Relaxed crystal structures

Ti2Rh (I4/mmm), relaxed in r2SCAN+rVV10:
{"group": "I4/mmm", "cell": {"a": 3.041, "c": 9.776}, "sites": [["Ti", "4e", 0, 0, 0.3384], ["Rh", "2a", 0, 0, 0]]}

Ti5Rh4Bi2 (I4/mmm), relaxed in r2SCAN+rVV10:
{"group": "I4/mmm", "cell": {"a": 3.078, "c": 41.533}, "sites": [["Ti", "2a", 0, 0, 0], ["Ti", "4e", 0, 0, 0.075], ["Ti", "4e", 0, 0, 0.1512], ["Rh", "4e", 0, 0, 0.4634], ["Rh", "4e", 0, 0, 0.3907], ["Bi", "4e", 0, 0, 0.2952]]}

Ti5Rh4Pb2 (I4/mmm), relaxed in r2SCAN+rVV10:
{"group": "I4/mmm", "cell": {"a": 2.988, "c": 43.741}, "sites": [["Ti", "2a", 0, 0, 0], ["Ti", "4e", 0, 0, 0.0757], ["Ti", "4e", 0, 0, 0.1516], ["Rh", "4e", 0, 0, 0.4601], ["Rh", "4e", 0, 0, 0.3886], ["Pb", "4e", 0, 0, 0.2927]]}

Li2Ti4Os2Rh3 (I4/mmm), relaxed in r2SCAN+rVV10:
{"group": "I4/mmm", "cell": {"a": 3.061, "c": 33.793}, "sites": [["Rh", "2a", 0, 0, 0], ["Ti", "4e", 0, 0, 0.453], ["Os", "4e", 0, 0, 0.0906], ["Ti", "4e", 0, 0, 0.3608], ["Rh", "4e", 0, 0, 0.1788], ["Li", "4e", 0, 0, 0.2733]]}

Na2Ti8Os5Rh4 (I4/mmm), relaxed in r2SCAN+rVV10:
{"group": "I4/mmm", "cell": {"a": 3.076, "c": 63.233}, "sites": [["Os", "2a", 0, 0, 0], ["Ti", "4e", 0, 0, 0.4758], ["Os", "4e", 0, 0, 0.0486], ["Ti", "4e", 0, 0, 0.4274], ["Os", "4e", 0, 0, 0.0973], ["Ti", "4e", 0, 0, 0.3788], ["Rh", "4e", 0, 0, 0.1452], ["Ti", "4e", 0, 0, 0.3281], ["Rh", "4e", 0, 0, 0.1917], ["Na", "4e", 0, 0, 0.2749]]}

Ti3Rh2In3 (P-62m), relaxed in r2SCAN+rVV10:
{"group": "P-62m", "cell": {"a": 7.256, "c": 3.052}, "sites": [["Ti", "3g", 0.5818, 0, 0.5], ["In", "3f", 0.2364, 0, 0], ["Rh", "2c", "1/3", "2/3", 0]]}
